Relaxed structures: Fm-3m TaC(100) on C2/m In2Si2O7(010)

6 cells of TaC(100) on 2 of In2Si2O7(010), with [03-1] along [101]; the film is strained by +3.0% and −0.6% in the plane and −0.1% along its normal. The learned potential PET-MAD placed the film on the substrate, for up to three pairs of terminations. DFT then relaxed up to 6 Å on each side of the interface, with the rest of the substrate held and the rest of the film rigid, and the same atoms of each slab alone.

The interface (36 C, 20 In, 70 O, 20 Si and 36 Ta atoms), relaxed in r2SCAN+rVV10:
182
Lattice="3.2356 6.4791 0 -6.1727 6.4791 0 0 0 48" pbc="T T F"
O 0.711 1.803 7.259
O -2.183 4.679 7.256
O -0.757 8.283 7.259
O -3.651 11.158 7.256
In -0.737 3.241 7.368
In -2.205 9.721 7.368
O -3.821 6.48 8.36
O 0.883 6.48 8.36
Si -3.026 5.078 8.607
Si 1.678 5.078 8.607
Si -4.616 7.881 8.608
Si 0.088 7.881 8.608
O -1.916 2.439 8.883
O 0.444 4.042 8.883
O -3.385 8.919 8.883
O -1.024 10.521 8.883
O 0.632 1.422 9.962
O -2.104 5.057 9.963
O -0.836 7.901 9.962
O -3.572 11.536 9.963
In -0.736 3.241 10.458
In -2.205 9.72 10.458
In -0.001 0.001 11.374
In -1.469 6.48 11.374
O -1.404 1.713 11.728
O -0.067 4.766 11.729
O -2.873 8.192 11.728
O -1.535 11.245 11.729
O -3.086 3.24 13.057
O 1.618 3.24 13.057
Si -3.831 4.668 13.057
Si 0.873 4.668 13.057
O -2.637 5.768 13.057
O 2.067 5.768 13.057
O -5.004 7.191 13.057
O -0.3 7.191 13.057
Si -3.81 8.29 13.057
Si 0.894 8.29 13.057
O -1.419 1.716 14.403
O -0.05 4.764 14.403
O -2.888 8.195 14.403
O -1.518 11.243 14.403
In 0 0 14.717
In -1.469 6.479 14.717
In -0.734 3.24 15.707
In -2.203 9.719 15.707
O 0.685 1.524 16.021
O -2.153 4.955 16.021
O -0.784 8.003 16.021
O -3.622 11.434 16.021
O -1.903 2.528 17.367
O 0.434 3.951 17.367
Si -3.075 5.051 17.367
Si 1.629 5.051 17.367
O -3.821 6.479 17.367
O 0.883 6.479 17.367
Si -4.566 7.908 17.367
Si 0.138 7.908 17.367
O -3.371 9.007 17.367
O -1.034 10.43 17.367
O 0.685 1.524 18.713
O -2.153 4.955 18.713
O -0.784 8.003 18.713
O -3.622 11.434 18.713
In -0.734 3.24 19.027
In -2.203 9.719 19.027
In 0 0 20.017
In -1.469 6.479 20.017
O -1.419 1.716 20.331
O -0.05 4.764 20.331
O -2.888 8.195 20.331
O -1.518 11.243 20.331
O -3.086 3.24 21.677
O 1.618 3.24 21.677
Si -3.831 4.668 21.677
Si 0.873 4.668 21.677
O -2.637 5.768 21.677
O 2.067 5.768 21.677
O -5.004 7.191 21.677
O -0.3 7.191 21.677
Si -3.81 8.29 21.677
Si 0.894 8.29 21.677
O -1.421 1.719 23.011
O -0.07 4.793 23.008
O -2.869 8.165 23.009
O -1.517 11.239 23.011
In 0.001 0.001 23.356
In -1.468 6.479 23.383
In -0.681 3.276 24.26
In -2.258 9.681 24.26
O 0.567 1.562 24.664
O -3.501 11.399 24.664
O -2.216 5.129 24.826
O -0.72 7.833 24.821
O -1.837 2.679 25.859
O 0.524 4.154 25.871
O -3.456 8.8 25.882
O -1.1 10.281 25.855
Si -3.337 5.075 26.015
Si 0.397 7.886 26.015
Si 1.865 5.07 26.082
O -4.298 6.36 26.06
O 1.356 6.599 26.061
Si -4.804 7.89 26.085
O 0.443 1.722 27.401
In -0.802 3.663 27.413
In -2.131 9.307 27.415
O -3.383 11.237 27.4
O -2.702 4.88 27.503
O -0.247 8.079 27.5
C -4.594 6.473 29.532
C 1.646 6.487 29.53
Ta 0.109 1.561 29.585
C -1.535 3.188 29.563
C 1.613 3.238 29.649
Ta -3.135 4.889 29.57
Ta 0.188 8.069 29.572
C -1.415 9.768 29.559
Ta -3.06 11.398 29.583
C -1.475 6.481 29.658
Ta 0.085 4.912 29.775
Ta -3.035 8.046 29.78
C 0.032 1.634 31.776
Ta -1.532 3.234 31.794
Ta 1.614 3.25 31.849
C -3.062 4.854 31.788
C 0.064 4.853 31.834
Ta -1.476 6.472 31.849
C -3.013 8.107 31.835
C 0.113 8.105 31.789
Ta -1.413 9.735 31.794
C -2.979 11.325 31.775
Ta -4.632 6.433 31.852
Ta 1.677 6.515 31.852
Ta 0.004 1.574 33.998
C -1.526 3.235 34.041
Ta -3.061 4.885 34.012
Ta 0.075 4.894 34.019
Ta -3.025 8.063 34.018
Ta 0.111 8.071 34.012
C -1.423 9.72 34.04
Ta -2.954 11.384 33.998
C 1.611 3.238 34.064
C -4.609 6.48 34.061
C -1.475 6.481 34.069
C 1.66 6.48 34.062
C 0.019 1.619 36.265
Ta -1.524 3.239 36.265
Ta 1.612 3.239 36.265
C -3.067 4.859 36.265
C 0.069 4.859 36.265
Ta -4.611 6.479 36.265
Ta -1.475 6.479 36.265
Ta 1.661 6.479 36.265
C -3.018 8.099 36.265
C 0.118 8.099 36.265
Ta -1.425 9.718 36.265
C -2.968 11.338 36.265
Ta 0.02 1.618 38.431
Ta -3.066 4.858 38.431
Ta 0.07 4.858 38.431
Ta -3.016 8.097 38.431
Ta 0.12 8.097 38.431
Ta -2.967 11.337 38.431
C -1.522 3.239 38.506
C 1.614 3.239 38.506
C -4.608 6.479 38.506
C -1.472 6.479 38.506
C 1.664 6.479 38.506
C -1.423 9.718 38.506
Ta -1.519 3.242 40.558
Ta 1.617 3.242 40.558
Ta -4.605 6.481 40.558
Ta -1.469 6.481 40.558
Ta 1.667 6.481 40.558
Ta -1.42 9.721 40.558
C 0.024 1.62 40.771
C -3.062 4.86 40.771
C 0.074 4.859 40.771
C -3.013 8.099 40.771
C 0.123 8.099 40.771
C -2.963 11.339 40.771

The strained slab of Fm-3m TaC(100) alone (36 C and 36 Ta atoms), relaxed in r2SCAN+rVV10:
72
Lattice="3.2356 6.4791 0 -6.1727 6.4791 0 0 0 25.6" pbc="T T F"
C -1.521 3.235 7.19
C 1.615 3.235 7.19
C -4.607 6.475 7.19
C -1.471 6.475 7.19
C 1.665 6.475 7.19
C -1.422 9.714 7.19
Ta 0.022 1.616 7.379
Ta -3.064 4.855 7.379
Ta 0.072 4.855 7.379
Ta -3.014 8.095 7.379
Ta 0.122 8.095 7.379
Ta -2.965 11.335 7.379
C 0.022 1.615 9.444
C -3.064 4.855 9.444
C 0.072 4.855 9.444
C -3.014 8.094 9.444
C 0.122 8.094 9.444
C -2.965 11.334 9.444
Ta -1.521 3.235 9.493
Ta 1.615 3.235 9.493
Ta -4.607 6.475 9.493
Ta -1.471 6.475 9.493
Ta 1.665 6.475 9.493
Ta -1.421 9.714 9.493
Ta 0.022 1.616 11.65
Ta -3.064 4.856 11.65
Ta 0.072 4.856 11.65
Ta -3.014 8.095 11.65
Ta 0.122 8.095 11.65
Ta -2.965 11.335 11.65
C -1.521 3.236 11.699
C 1.615 3.236 11.699
C -4.607 6.476 11.699
C -1.471 6.476 11.699
C 1.665 6.476 11.699
C -1.422 9.715 11.699
C 0.022 1.616 13.906
Ta -1.521 3.236 13.906
Ta 1.615 3.236 13.906
C -3.064 4.855 13.906
C 0.072 4.855 13.906
Ta -4.607 6.475 13.906
Ta -1.471 6.475 13.906
Ta 1.665 6.475 13.906
C -3.014 8.095 13.906
C 0.122 8.095 13.906
Ta -1.421 9.715 13.906
C -2.965 11.334 13.906
Ta 0.024 1.615 16.073
C -1.519 3.236 16.147
Ta -3.063 4.854 16.073
Ta 0.073 4.854 16.073
C -4.605 6.475 16.147
C -1.469 6.475 16.147
C 1.667 6.475 16.147
Ta -3.013 8.094 16.073
Ta 0.123 8.094 16.073
C -4.555 9.715 16.147
C -1.419 9.715 16.147
Ta -2.963 11.333 16.073
Ta -1.515 3.238 18.199
Ta -4.602 6.478 18.199
Ta -1.466 6.478 18.199
Ta 1.67 6.478 18.199
Ta -4.552 9.717 18.199
Ta -1.416 9.717 18.199
C 0.027 1.616 18.412
C -3.059 4.856 18.412
C 0.077 4.856 18.412
C -3.009 8.095 18.412
C 0.127 8.095 18.412
C -2.959 11.335 18.412
